Relaxed point defects in Sc2MgTe4 (Pnma)

Each is one defect in a periodic cell, named by the atoms that it adds and removes. Nearby atoms may have rearranged, and its site needn't be the most stable one. Unless it was free, the lattice is the bulk crystal's, which may come from another functional.

One interstitial H atom (HMg8Sc16Te32, charge +1), loosely relaxed in r2SCAN+rVV10:
57
Lattice="0 8.359 -7.0737 0 8.359 7.0737 14.4727 0 0" pbc="T T T"
Te 2.456 8.259 -5.477
Te 6.001 10.343 -5.284
Te 9.686 8.268 -5.157
Te 5.95 6.246 -5.055
Mg 1.28 10.418 -4.218
H 5.49 11.381 -3.855
Sc 10.967 10.421 -3.571
Sc 3.477 6.247 -3.511
Sc 7.26 8.244 -3.477
Mg 13.134 6.253 -2.863
Te 8.469 10.431 -2.064
Te 4.739 12.408 -1.994
Te 4.723 4.074 -1.933
Te 4.742 8.419 -1.943
Te 8.412 6.205 -1.778
Te 1.183 6.25 -1.725
Te 1.178 14.611 -1.735
Te 11.965 4.086 -1.616
Te 11.974 8.437 -1.622
Te 11.976 12.44 -1.617
Te 1.191 2.072 -1.543
Te 1.26 10.426 -1.511
Mg 5.871 6.241 -0.665
Mg 5.912 14.595 -0.693
Sc 10.762 6.277 -0.055
Sc 3.603 2.086 -0.013
Sc 14.445 4.169 -0.009
Sc 14.454 8.349 -0.013
Sc 3.71 10.4 0.037
Sc 14.459 12.513 -0.012
Sc 10.771 14.605 -0.028
Sc 14.443 16.698 -0.009
Mg 8.648 2.141 0.685
Mg 8.555 10.446 0.652
Te 13.204 6.263 1.499
Te 13.212 14.607 1.506
Te 2.47 4.233 1.618
Te 2.471 8.254 1.599
Te 2.5 12.609 1.564
Te 13.244 2.076 1.706
Te 13.263 10.434 1.717
Te 6.026 10.434 1.796
Te 9.748 4.294 1.947
Te 9.703 8.273 1.913
Te 9.699 12.612 1.924
Te 5.958 6.244 2.047
Mg 1.322 10.452 2.827
Sc 7.217 8.371 3.515
Sc 10.945 10.434 3.488
Sc 7.212 12.51 3.528
Sc 7.37 4.286 3.58
Sc 3.461 6.294 3.559
Mg 13.124 6.26 4.207
Te 8.471 10.433 5.057
Te 4.739 8.42 5.17
Te 8.44 6.31 5.285
Te 11.964 8.431 5.461

One interstitial H atom (HMg8Sc16Te32, charge -1), loosely relaxed in r2SCAN+rVV10:
57
Lattice="0 8.359 -7.0737 0 8.359 7.0737 14.4727 0 0" pbc="T T T"
Te 2.503 8.191 -5.322
Te 5.95 10.45 -5.275
Te 9.67 8.286 -5.167
Te 13.161 10.443 -5.237
Te 5.963 6.236 -5.014
Mg 1.281 10.448 -4.239
Sc 7.192 8.374 -3.557
Sc 7.227 4.171 -3.496
Sc 10.859 10.44 -3.536
Sc 3.522 6.173 -3.41
Mg 13.16 6.184 -2.91
Te 8.427 10.449 -1.993
Te 4.747 8.421 -1.909
Te 4.746 12.478 -1.913
Te 4.763 4.049 -1.836
Te 8.427 6.283 -1.805
Te 1.183 6.179 -1.715
Te 11.984 8.387 -1.666
Te 11.983 12.51 -1.674
Te 12.029 4.047 -1.588
Te 1.253 10.45 -1.516
Mg 5.915 6.259 -0.652
Mg 5.915 14.64 -0.653
Sc 10.775 6.23 -0.053
Sc 14.461 8.298 -0.056
Sc 14.464 12.601 -0.055
Sc 10.772 14.65 -0.053
Sc 3.734 10.455 0.013
Sc 0.154 0.268 0.08
Sc 3.351 2.1 0.149
Sc 0.149 3.908 0.08
H 1.253 2.086 0.699
Mg 8.462 2.089 0.675
Mg 8.582 10.447 0.722
Te 13.254 14.731 1.449
Te 13.258 6.17 1.451
Te 2.508 8.227 1.516
Te 2.503 12.663 1.535
Te 13.204 10.448 1.587
Te 2.495 4.351 1.758
Te 6.038 10.449 1.829
Te 9.67 4.247 1.911
Te 9.732 8.253 1.934
Te 9.731 12.637 1.939
Te 5.961 6.3 2.059
Mg 1.287 10.437 2.574
Sc 7.192 4.163 3.516
Sc 11.005 10.437 3.509
Sc 7.227 8.364 3.577
Sc 3.522 6.372 3.659
Mg 13.163 6.355 4.166
Te 8.531 10.446 5.042
Te 4.756 8.486 5.232
Te 1.258 10.45 5.224
Te 8.429 6.253 5.266
Te 1.19 6.367 5.36
Te 12.029 8.49 5.49

One interstitial H atom (HMg8Sc16Te32, atomic moments summing to 0.6 μB), relaxed in r2SCAN+rVV10:
57
Lattice="0 8.359 -7.0737 0 8.359 7.0737 14.4727 0 0" pbc="T T T"
Te 2.452 8.252 -5.466
Te 6.036 10.336 -5.35
Te 9.701 8.272 -5.165
Te 5.947 6.233 -5.043
Mg 1.294 10.424 -4.218
H 5.573 11.483 -3.807
Sc 10.945 10.428 -3.578
Sc 3.489 6.245 -3.501
Sc 7.247 8.281 -3.522
Mg 13.133 6.254 -2.871
Te 4.741 8.43 -1.951
Te 8.473 10.408 -2.048
Te 4.732 4.074 -1.929
Te 4.708 12.463 -1.887
Te 8.415 6.225 -1.799
Te 1.18 6.249 -1.729
Te 1.165 14.614 -1.738
Te 11.976 4.083 -1.621
Te 11.976 8.431 -1.623
Te 11.972 12.439 -1.617
Te 1.228 2.071 -1.522
Te 1.25 10.429 -1.51
Mg 5.88 6.251 -0.681
Mg 5.935 14.621 -0.679
Sc 10.734 14.613 -0.055
Sc 3.665 2.077 0.024
Sc 14.461 4.162 -0.004
Sc 10.75 6.252 -0.05
Sc 14.458 8.348 -0.009
Sc 3.712 10.42 0.034
Sc 14.456 12.521 -0.009
Sc 14.448 16.701 -0.008
Mg 8.63 2.135 0.668
Mg 8.551 10.441 0.66
Te 13.205 6.26 1.496
Te 13.191 14.611 1.495
Te 2.472 4.24 1.624
Te 2.469 8.26 1.608
Te 2.472 12.608 1.593
Te 13.252 2.077 1.716
Te 13.259 10.434 1.717
Te 6.027 10.429 1.801
Te 9.743 4.28 1.929
Te 9.707 8.266 1.913
Te 9.699 12.613 1.917
Te 5.939 6.249 2.026
Mg 1.312 10.444 2.843
Sc 7.259 4.186 3.535
Sc 7.217 8.34 3.522
Sc 10.937 10.432 3.479
Sc 7.217 12.51 3.531
Sc 3.484 6.277 3.582
Mg 13.114 6.259 4.204
Te 8.477 10.423 5.035
Te 4.741 8.424 5.16
Te 8.434 6.273 5.265
Te 11.967 8.435 5.454
